Relaxed structures: Ti(0001) on BaF2(111) (fluorite structure)

The metal film is strained to fit the substrate, and the learned potential PET-MAD placed it. DFT then relaxed the substrate's upper half and the film's two nearest planes, with the rest of the film rigid.

The interface (12 Ba, 24 F and 36 Ti atoms), relaxed in r2SCAN+rVV10:
72
Lattice="4.3568 7.5463 0 -8.7137 0 0 0 0 29.3443" pbc="T T F"
F -4.351 2.515 5.5
F 0.006 2.515 5.5
F -2.173 6.288 5.5
F 2.184 6.288 5.5
Ba -6.533 1.257 6.322
Ba -2.176 1.257 6.322
Ba -4.355 5.03 6.322
Ba 0.002 5.03 6.322
F -8.708 0 7.232
F -4.351 0 7.232
F -6.529 3.773 7.232
F -2.172 3.773 7.232
F -6.534 1.259 8.972
F -2.177 1.259 8.972
F -4.355 5.032 8.972
F 0.002 5.032 8.972
Ba -4.357 0 9.886
Ba 0 0 9.886
Ba -2.178 3.773 9.886
Ba 2.178 3.773 9.886
F -4.355 2.529 10.828
F 0.002 2.515 10.82
F -2.189 6.282 10.828
F 2.192 6.282 10.828
F -4.349 0 12.579
F 0.007 0.076 12.593
F -2.106 3.735 12.59
F 2.121 3.736 12.59
Ba -4.348 2.523 13.494
Ba -2.178 6.284 13.494
Ba 2.194 6.283 13.494
Ba 0.008 2.515 13.588
F -4.348 5.029 14.165
F -5.757 0.809 15.224
F -2.938 0.81 15.225
F 0.009 5.92 15.226
Ti -4.346 5.03 16.263
Ti -4.346 0.001 16.715
Ti -7.307 0.037 16.803
Ti -1.385 0.037 16.803
Ti -5.857 2.544 16.805
Ti -2.834 2.545 16.804
Ti -1.437 4.962 16.804
Ti 1.46 4.962 16.804
Ti 0.011 2.514 17.053
Ti -4.344 3.425 18.934
Ti -2.952 5.836 18.934
Ti 2.978 5.835 18.932
Ti -5.79 0.834 18.982
Ti -2.898 0.834 18.982
Ti 0.013 5.877 18.982
Ti 0.013 0.808 19.113
Ti -1.467 3.37 19.113
Ti 1.491 3.37 19.113
Ti -5.798 2.514 21.443
Ti -2.894 2.514 21.443
Ti 0.011 2.514 21.443
Ti -4.346 5.03 21.443
Ti -1.442 5.03 21.443
Ti 1.463 5.03 21.443
Ti -2.894 7.545 21.443
Ti 0.011 7.545 21.443
Ti 2.915 7.545 21.443
Ti -5.798 0.837 23.756
Ti -2.894 0.837 23.756
Ti 0.011 0.837 23.756
Ti -4.346 3.353 23.756
Ti -1.442 3.353 23.756
Ti 1.463 3.353 23.756
Ti -2.894 5.868 23.756
Ti 0.011 5.868 23.756
Ti 2.915 5.868 23.756

The strained film alone (36 Ti atoms), relaxed in r2SCAN+rVV10:
36
Lattice="4.3568 7.5463 0 -8.7137 0 0 0 0 29.3443" pbc="T T F"
Ti -4.346 5.031 16.713
Ti -4.344 0.003 16.752
Ti 0.011 2.515 16.782
Ti -5.797 2.529 16.898
Ti -2.893 2.527 16.893
Ti -1.453 5.027 16.898
Ti 1.475 5.025 16.893
Ti -2.903 7.537 16.895
Ti 2.924 7.54 16.897
Ti -5.749 0.81 19.016
Ti -2.94 0.813 19.017
Ti 0.014 0.899 19.031
Ti -1.388 3.324 19.032
Ti 1.412 3.326 19.032
Ti -4.342 3.42 19.02
Ti -2.949 5.838 19.023
Ti 2.975 5.835 19.018
Ti 0.015 5.926 19.015
Ti -5.798 2.514 21.443
Ti -2.894 2.514 21.443
Ti 0.011 2.514 21.443
Ti -4.346 5.03 21.443
Ti -1.442 5.03 21.443
Ti 1.463 5.03 21.443
Ti -2.894 7.545 21.443
Ti 0.011 7.545 21.443
Ti 2.915 7.545 21.443
Ti -5.798 0.837 23.756
Ti -2.894 0.837 23.756
Ti 0.011 0.837 23.756
Ti -4.346 3.353 23.756
Ti -1.442 3.353 23.756
Ti 1.463 3.353 23.756
Ti -2.894 5.868 23.756
Ti 0.011 5.868 23.756
Ti 2.915 5.868 23.756

The substrate's slab alone (12 Ba and 24 F atoms), relaxed in r2SCAN+rVV10:
36
Lattice="4.3568 7.5463 0 -8.7137 0 0 0 0 29.3443" pbc="T T F"
F -4.351 2.515 5.5
F 0.006 2.515 5.5
F -2.173 6.288 5.5
F 2.184 6.288 5.5
Ba -6.533 1.257 6.322
Ba -2.176 1.257 6.322
Ba -4.355 5.03 6.322
Ba 0.002 5.03 6.322
F -8.708 0 7.232
F -4.351 0 7.232
F -6.529 3.773 7.232
F -2.172 3.773 7.232
F -6.534 1.259 8.972
F -2.177 1.259 8.972
F -4.355 5.032 8.972
F 0.002 5.032 8.972
Ba -4.357 0 9.886
Ba 0 0 9.886
Ba -2.178 3.773 9.886
Ba 2.178 3.773 9.886
F -4.353 2.516 10.798
F 0.004 2.516 10.798
F -2.175 6.289 10.798
F 2.182 6.289 10.798
F -6.53 3.771 12.54
F -2.173 3.771 12.54
F -4.351 7.544 12.54
F 0.005 7.544 12.54
Ba -4.354 2.513 13.449
Ba 0.003 2.513 13.449
Ba -2.176 6.286 13.449
Ba 2.181 6.286 13.449
F -6.53 1.255 14.268
F -2.173 1.255 14.268
F -4.352 5.028 14.268
F 0.005 5.028 14.268

The strained film alone (36 Ti atoms), relaxed in r2SCAN+rVV10:
36
Lattice="4.3568 7.5463 0 -8.7137 0 0 0 0 29.3443" pbc="T T F"
Ti -5.788 2.428 16.569
Ti -2.884 2.428 16.569
Ti 0.021 2.428 16.569
Ti -4.336 4.944 16.569
Ti -1.431 4.944 16.569
Ti 1.473 4.944 16.569
Ti -2.884 7.459 16.569
Ti 0.021 7.459 16.569
Ti 2.925 7.459 16.569
Ti -5.78 0.751 18.762
Ti -2.875 0.751 18.762
Ti 0.029 0.751 18.762
Ti -4.328 3.266 18.762
Ti -1.423 3.266 18.762
Ti 1.482 3.266 18.762
Ti -2.875 5.781 18.762
Ti 0.029 5.781 18.762
Ti 2.934 5.781 18.762
Ti -5.779 2.425 21.193
Ti -2.875 2.425 21.193
Ti 0.03 2.425 21.193
Ti -4.327 4.941 21.193
Ti -1.423 4.941 21.193
Ti 1.482 4.941 21.193
Ti -2.875 7.456 21.193
Ti 0.03 7.456 21.193
Ti 2.934 7.456 21.193
Ti -5.779 0.749 23.506
Ti -2.875 0.749 23.506
Ti 0.03 0.749 23.506
Ti -4.327 3.264 23.506
Ti -1.423 3.264 23.506
Ti 1.482 3.264 23.506
Ti -2.875 5.779 23.506
Ti 0.03 5.779 23.506
Ti 2.934 5.779 23.506
